Relaxed surfaces of Nb2O3 (C2/c)

Miller indices refer to the conventional cell with roughly a = 9.3 Å, b = 5.2 Å, c = 5.2 Å, beta = 116.9°. A slab's termination, or an adsorbate's site, needn't be the most stable one. Unless it was free, the lattice is the bulk crystal's, which may come from another functional.

A (100) slab (8 Nb and 12 O atoms), relaxed in RPBE:
20
Lattice="5.2652 0 0 0 5.2938 0 0 0 22.0046" pbc="T T F"
O 3.224 0.668 7.403
O 0.592 4.626 7.403
Nb 5.075 1.022 8.214
Nb 2.442 4.272 8.214
O 1.308 2.361 8.846
O 3.94 2.932 8.846
Nb 2.821 1.13 9.586
Nb 0.188 4.164 9.586
O 4.762 0.715 10.407
O 2.129 4.579 10.407
O 2.636 1.932 11.597
O 0.003 3.362 11.597
Nb 4.577 1.517 12.418
Nb 1.945 3.777 12.418
O 0.825 0.286 13.159
O 3.458 5.008 13.159
Nb 2.323 1.625 13.791
Nb 4.956 3.669 13.791
O 4.174 1.979 14.602
O 1.541 3.315 14.602

A (100) slab with N added as an adsorbate (1 N, 8 Nb and 12 O atoms), relaxed in RPBE with the first 10 atoms held:
21
Lattice="5.2652 0 0 0 5.2938 0 0 0 22.0046" pbc="T T F"
O 3.224 0.668 6.153
O 0.592 4.626 6.153
Nb 5.075 1.022 6.964
Nb 2.442 4.272 6.964
O 1.308 2.361 7.596
O 3.94 2.932 7.596
Nb 2.821 1.13 8.336
Nb 0.188 4.164 8.336
O 4.762 0.715 9.157
O 2.129 4.579 9.157
O 0.072 3.225 10.193
O 2.719 1.97 10.514
Nb 4.692 1.653 11.063
Nb 1.872 3.731 11.246
O 0.714 0.155 11.491
O 3.358 4.892 12.147
Nb 2.006 1.3 12.754
O 3.97 2.169 12.815
Nb 5.258 4.345 13.131
O 1.522 3.072 13.427
N 0.93 0.334 14.085

A (100) slab with N added as an adsorbate (1 N, 8 Nb and 12 O atoms), relaxed in RPBE with the first 10 atoms held:
21
Lattice="5.2652 0 0 0 5.2938 0 0 0 22.0046" pbc="T T F"
O 3.224 0.668 6.153
O 0.592 4.626 6.153
Nb 5.075 1.022 6.964
Nb 2.442 4.272 6.964
O 1.308 2.361 7.596
O 3.94 2.932 7.596
Nb 2.821 1.13 8.336
Nb 0.188 4.164 8.336
O 4.762 0.715 9.157
O 2.129 4.579 9.157
O 5.193 3.341 10.318
O 2.684 2.036 10.443
Nb 4.648 1.498 11.036
Nb 1.699 3.743 11.181
O 3.247 5.063 11.871
O 0.588 0.269 12.081
Nb 2.085 1.618 12.46
O 3.994 2.252 12.832
O 1.3 3.288 13.231
Nb 4.633 4.183 13.277
N 4.254 4.803 14.799

A (100) slab (8 Nb and 12 O atoms), relaxed in RPBE with the first 10 atoms held:
20
Lattice="5.2652 0 0 0 5.2938 0 0 0 22.0046" pbc="T T F"
O 3.224 0.668 6.153
O 0.592 4.626 6.153
Nb 5.075 1.022 6.964
Nb 2.442 4.272 6.964
O 1.308 2.361 7.596
O 3.94 2.932 7.596
Nb 2.821 1.13 8.336
Nb 0.188 4.164 8.336
O 4.762 0.715 9.157
O 2.129 4.579 9.157
O 0.057 3.329 10.383
O 2.612 1.924 10.48
Nb 2.05 3.841 11.131
Nb 4.521 1.491 11.151
O 0.78 0.246 11.927
O 3.43 4.983 11.906
Nb 4.966 3.608 12.517
Nb 1.929 1.711 12.826
O 3.86 1.933 13.159
O 0.945 2.742 14.003
